Relaxed structures from a DFT study of an In dangling bond (backed by two As and one O) near the interface of HfO2 on In-terminated InAs(001)

They can include metastable forms and reference structures, such as a clean host or a free molecule. Learned potentials proposed many of the starting structures, and made any amorphous part.

A reaction's end (As40H3Hf42In48O96, net moment 1 μB), relaxed in r2SCAN:
229
Lattice="12.2171 0 0 0 12.2171 0 -0.5656 0.4822 28.2393" pbc="T T T"
O 0.89 0.739 0.049
In 5.9 3.248 0.206
In 12.049 2.756 0.253
In 8.616 6.888 0.411
In 9.298 11.893 0.434
In 2.87 0.101 0.729
In 2.772 6.517 0.753
As 10.671 7.96 1.605
As 1.219 4.628 1.713
As 7.377 4.888 1.703
As 10.371 1.607 1.843
As 7.363 10.778 1.777
As 4.571 1.666 1.928
As 4.54 8.027 1.86
As 1.309 10.677 2.022
In 11.906 6.218 3.202
In 9.026 9.274 3.245
In 2.899 3.23 3.25
In 8.855 3.281 3.265
In 5.979 0.093 3.433
In 12.002 0.118 3.357
In 5.901 6.324 3.358
In 2.897 9.261 3.503
As 1.357 1.692 4.801
As 10.445 4.716 4.819
As 4.35 4.773 4.843
As 1.272 7.663 4.835
As 7.457 1.706 4.892
As 7.493 7.803 4.851
As 10.447 10.826 4.867
As 4.426 10.832 4.969
In 12.029 3.196 6.325
In 12.004 9.264 6.336
In 8.96 0.139 6.411
In 2.836 0.167 6.381
In 5.874 3.228 6.363
In 2.803 6.225 6.414
In 8.946 6.234 6.381
In 5.967 9.288 6.431
As 4.337 1.713 7.905
As 10.533 1.656 7.883
As 1.262 4.729 7.948
As 7.396 4.74 7.918
As 4.377 7.759 7.9
As 10.477 7.759 7.901
As 1.343 10.779 7.868
As 7.477 10.807 7.978
In 8.994 3.206 9.356
In 2.874 9.282 9.443
In 12.013 12.274 9.385
In 5.86 12.358 9.377
In 2.808 3.215 9.452
In 5.87 6.265 9.467
In 11.977 6.288 9.487
In 8.982 9.22 9.51
As 7.463 1.65 10.812
As 1.257 1.639 10.904
As 4.295 4.784 10.995
As 10.403 4.767 10.972
As 1.311 7.819 11.031
As 10.629 10.676 10.986
As 4.404 10.812 10.954
As 7.384 7.745 11.062
In 8.917 12.186 12.243
In 5.976 3.235 12.288
In 11.914 3.155 12.393
In 2.804 12.334 12.384
In 2.734 6.249 12.607
In 8.847 6.175 12.621
In 5.923 9.35 12.608
In -0.029 9.342 12.762
As 4.488 1.641 13.678
As 10.199 1.66 13.74
As 1.256 4.524 14.038
As 7.727 10.701 14.014
As 7.282 4.598 14.124
As 10.582 7.555 14.116
As 4.107 8.027 14.07
As 1.48 11.053 14.246
In 6.003 12.331 15.118
In 11.793 0.437 15.335
In 3.211 3.23 15.262
H 6.464 7.829 15.376
In 8.513 2.688 15.52
In 11.533 5.485 15.508
In 5.807 6.193 15.612
In 9.529 9.236 15.783
O 4.021 5.022 16.032
In 3.211 9.765 15.978
O 11.045 10.793 16.043
O 10.04 4.137 16.139
O 5.114 10.822 16.23
O 6.691 1.667 16.452
O 2.707 1.768 16.59
O -0.171 2.033 16.785
H 8.114 10.638 17.132
O 9.41 1.702 17.24
O 8.025 9.676 17.191
O 1.541 9.281 17.321
O 10.786 8.417 17.516
O 11.77 5.395 17.676
O 8.395 6.607 17.651
Hf 10.682 3.244 17.845
O 5.612 6.342 17.763
O 4.128 9.075 17.823
Hf -0.268 10.193 17.753
Hf 1.444 1.754 18.008
Hf 3.869 5.304 18.069
Hf 5.718 10.346 18.172
Hf 5.845 1.82 18.291
O 4.68 3.36 18.258
O 0.759 11.978 18.257
O 2.261 3.932 18.537
Hf 10.209 6.731 18.483
O 4.895 12.289 18.466
O 10.105 10.978 18.638
O 2.28 6.552 18.676
O 7.47 11.539 18.705
Hf 9.077 0.556 18.912
O 9.72 4.652 19.145
Hf 7.073 6.827 19.067
Hf 2.568 8.692 19.092
O 0.091 3.125 19.206
O 7.548 2.114 19.299
O 6.783 8.87 19.279
Hf 0.759 5.197 19.435
O 2.565 1.301 19.663
O 10.02 2.197 19.691
O 0.426 9.648 19.674
Hf 8.629 9.967 19.703
O 2.856 10.617 19.736
O 11.742 6.906 19.936
O 9.02 7.793 19.86
O 4.34 5.11 20.052
O 7.201 5.099 20.113
Hf 3.445 3.237 20.238
O 4.303 7.919 20.175
O 5.275 10.492 20.228
O 5.028 1.922 20.403
Hf 8.462 3.564 20.364
Hf 1.208 11.542 20.405
Hf 4.216 12.155 20.43
O 11.706 12.559 20.561
O 8.989 11.872 20.827
O 2.12 4.942 20.989
Hf 11.541 2.407 21.126
O 1.823 7.873 21.102
O 10.216 9.555 21.226
Hf -0.072 8.441 21.262
O -0.303 4.574 21.393
Hf 3.464 6.528 21.419
Hf 5.634 8.931 21.436
O 6.886 7.305 21.526
O 7.686 9.782 21.699
O 1.242 2.556 21.813
O 2.635 12.2 21.82
O 5.818 12.378 21.865
O 9.729 3.253 22.03
O 8.884 5.852 22.032
Hf 8.873 7.972 22.016
O 6.973 3.311 22.05
Hf 10.58 11.528 22.108
O 0.4 10.483 22.162
O 3.729 2.94 22.271
Hf 6.902 5.328 22.38
O 4.99 5.612 22.522
Hf 5.509 1.979 22.584
O 10.857 7.461 22.643
O 11.204 1.182 22.721
Hf 10.562 5.117 22.826
O 4.244 8.076 22.752
Hf 1.411 4.5 22.89
Hf 7.173 11.426 23.104
Hf 2.323 1.482 23.222
O 5.595 10.139 23.189
O 2.724 5.912 23.323
O 9.056 12.274 23.471
O 0.087 5.674 23.845
Hf 9.856 1.971 23.997
O 8.614 8.061 23.977
O 10.854 10.622 24.05
O 4.089 1.075 24.08
O 6.703 1.083 24.063
O 11.13 3.532 24.139
O 1.026 0.443 24.35
O 1.889 3.188 24.317
O 6.851 5.368 24.381
Hf 4.525 6.168 24.435
Hf 0.745 10.609 24.373
Hf 4.288 9.281 24.516
O 9.832 5.752 24.691
O 0.397 8.603 24.689
O 2.763 10.603 24.688
Hf 10.604 7.849 24.805
O 8.399 3.049 24.887
O 7.756 10.54 24.927
O 5.769 7.84 25.048
O 3.202 7.685 25.245
O 4.136 4.562 25.428
O 10.651 0.97 25.543
Hf 9.6 11.223 25.629
Hf 11.595 4.832 25.729
Hf 7.483 8.603 25.712
Hf 7.006 1.835 25.925
Hf 8.265 4.887 25.906
O 9.71 9.153 26.037
O 5.063 10.457 26.031
Hf 3.923 12.264 25.98
Hf 1.367 7.39 26.091
O 1.383 5.359 26.188
Hf 0.353 1.012 26.3
Hf 2.541 3.681 26.295
O 11.537 6.845 26.256
O 0.259 11.12 26.324
O 2.438 1.457 26.492
O 8.213 0.497 26.628
O 0.281 3.14 26.578
O 8.103 6.775 26.615
O 5.283 1.28 26.678
O 6.916 3.645 26.967
O 10.04 4.355 26.978
H 2.919 6.733 27.4
O 10.095 11.195 27.649
O 1.031 8.461 27.738
O 6.93 8.915 27.655
O 3.507 11.492 27.837
O 3.377 4.075 27.995
In -0.403 10.019 28.155
In 5.179 10.111 28.195
